Relaxed point defects in Lu4Al2O9 (P21/c)

Each is one defect in a periodic cell, named by the atoms that it adds and removes. Nearby atoms may have rearranged, and its site needn't be the most stable one. Unless it was free, the lattice is the bulk crystal's, which may come from another functional.

Al in place of one O atom (Al17Lu32O71, charge -2, atomic moments summing to 0.5 μB), loosely relaxed in r2SCAN:
120
Lattice="-3.771 0 -10.4971 7.1852 -10.2669 0.005 -7.1852 -10.2669 -0.005" pbc="T T T"
O -4.378 -13.056 -10.256
O -4.237 -2.766 -10.283
O -8.438 -12.978 -10.064
O -1.338 -13.002 -10.054
Lu -6.454 -11.599 -9.86
Lu 0.713 -11.462 -9.688
Lu -2.974 -11.51 -9.628
Lu -2.85 -1.235 -9.593
O -1.204 -10.267 -9.461
O 2.601 -10.181 -9.508
O -4.764 -10.193 -9.364
Al -6.624 -6.88 -9.366
Al 0.643 -6.806 -9.379
O -8.163 -10.308 -9.335
O -8.238 -7.548 -9.334
Al -2.569 -6.961 -9.2
Al -2.668 -17.171 -9.15
O -6.55 -15.339 -9.132
O -0.918 -7.524 -9.066
O -6.498 -5.2 -8.973
O -2.721 -5.248 -9.006
O -2.745 -15.49 -8.793
Lu -4.569 -4.135 -8.475
Lu -4.621 -14.406 -8.415
Lu -1.004 -14.151 -8.217
Lu -1.071 -3.96 -8.232
O 1.026 -12.977 -8.009
O -6.205 -12.878 -8.032
O 1.576 -7.357 -8.011
O -6.133 -7.718 -7.906
O -3.18 -12.899 -7.8
O -3.107 -2.67 -7.833
O 0.655 -10.468 -7.681
O -3.099 -7.754 -7.725
O -2.897 -18.012 -7.603
Lu 2.66 -9.212 -7.597
Lu -1.121 -9.149 -7.556
Lu -8.133 -9.05 -7.537
Lu -4.685 -9.228 -7.337
O 4.515 -10.395 -7.072
O -2.829 -10.352 -6.837
O -6.484 -10.341 -6.751
Al 0.699 -11.91 -6.569
O -0.98 -12.555 -6.495
Al -6.583 -12.05 -6.539
O -0.949 -15.385 -6.403
Al -2.638 -12.023 -6.397
O -0.977 -5.183 -6.415
O -4.512 -5.056 -6.394
O -1.015 -2.426 -6.403
Al -2.638 -1.742 -6.42
O -4.545 -15.365 -6.291
Lu 0.824 -6.42 -6.069
Lu -6.294 -6.349 -6.09
Lu -2.681 -16.573 -5.935
Lu -2.793 -6.491 -5.868
O -0.944 -7.763 -5.768
O -0.738 -18.101 -5.654
O -4.844 -7.852 -5.467
Al 1.069 -9.437 -5.378
O 1.078 -12.807 -5.064
O -6.032 -12.693 -5.018
O -2.968 -12.658 -4.802
O -3.042 -2.305 -4.812
Lu -0.867 -13.98 -4.654
Lu -0.913 -3.814 -4.62
Lu 2.605 -14.154 -4.371
O -2.915 -18.084 -4.256
Lu -4.581 -14.192 -4.291
Al -1.273 -18.751 -4.127
O 0.818 -15.503 -4.107
O -2.633 -15.306 -4.112
Al -0.984 -8.542 -4.066
O 0.779 -5.208 -4.099
O -2.677 -5.06 -4.114
O -2.693 -7.866 -4.032
Al -4.313 -8.492 -3.937
Al 2.665 -8.482 -3.846
O -4.49 -10.189 -3.727
O -8.269 -10.139 -3.607
Lu -6.325 -11.263 -3.204
Lu 0.852 -11.242 -3.179
O -1.185 -10.073 -3.137
O 2.81 -10.037 -2.993
Lu 4.404 -11.49 -2.859
Lu -2.839 -11.438 -2.925
O -0.708 -12.784 -2.817
O -0.739 -2.513 -2.809
O -0.747 -17.862 -2.711
O 2.353 -12.783 -2.584
O -4.878 -12.721 -2.561
O -0.671 -7.532 -2.621
O -4.754 -7.667 -2.447
O 2.536 -7.489 -2.375
Lu -2.696 -16.566 -2.296
Lu -2.643 -6.33 -2.294
Lu 0.825 -16.432 -2.08
Lu 0.837 -6.15 -2.015
O 2.74 -4.955 -1.726
O -0.978 -15.319 -1.554
O 2.723 -15.319 -1.593
O -0.997 -5.034 -1.538
Al -1.101 -13.624 -1.324
Al -1.098 -3.334 -1.286
Al -4.329 -13.598 -1.157
O -2.709 -12.953 -1.222
O -6.223 -10.325 -1.174
Al 2.857 -13.639 -1.134
O 4.473 -12.981 -1.12
O 0.824 -10.442 -1.107
O -2.874 -10.23 -1.082
O 4.523 -10.262 -1.021
Lu -0.926 -9.089 -0.987
Lu -0.873 -19.295 -0.932
Lu 2.631 -9.094 -0.827
Lu -4.541 -8.939 -0.619
O 4.697 -7.524 -0.453
O -2.461 -7.537 -0.435
O 0.548 -17.769 -0.195
O 0.709 -7.635 -0.235
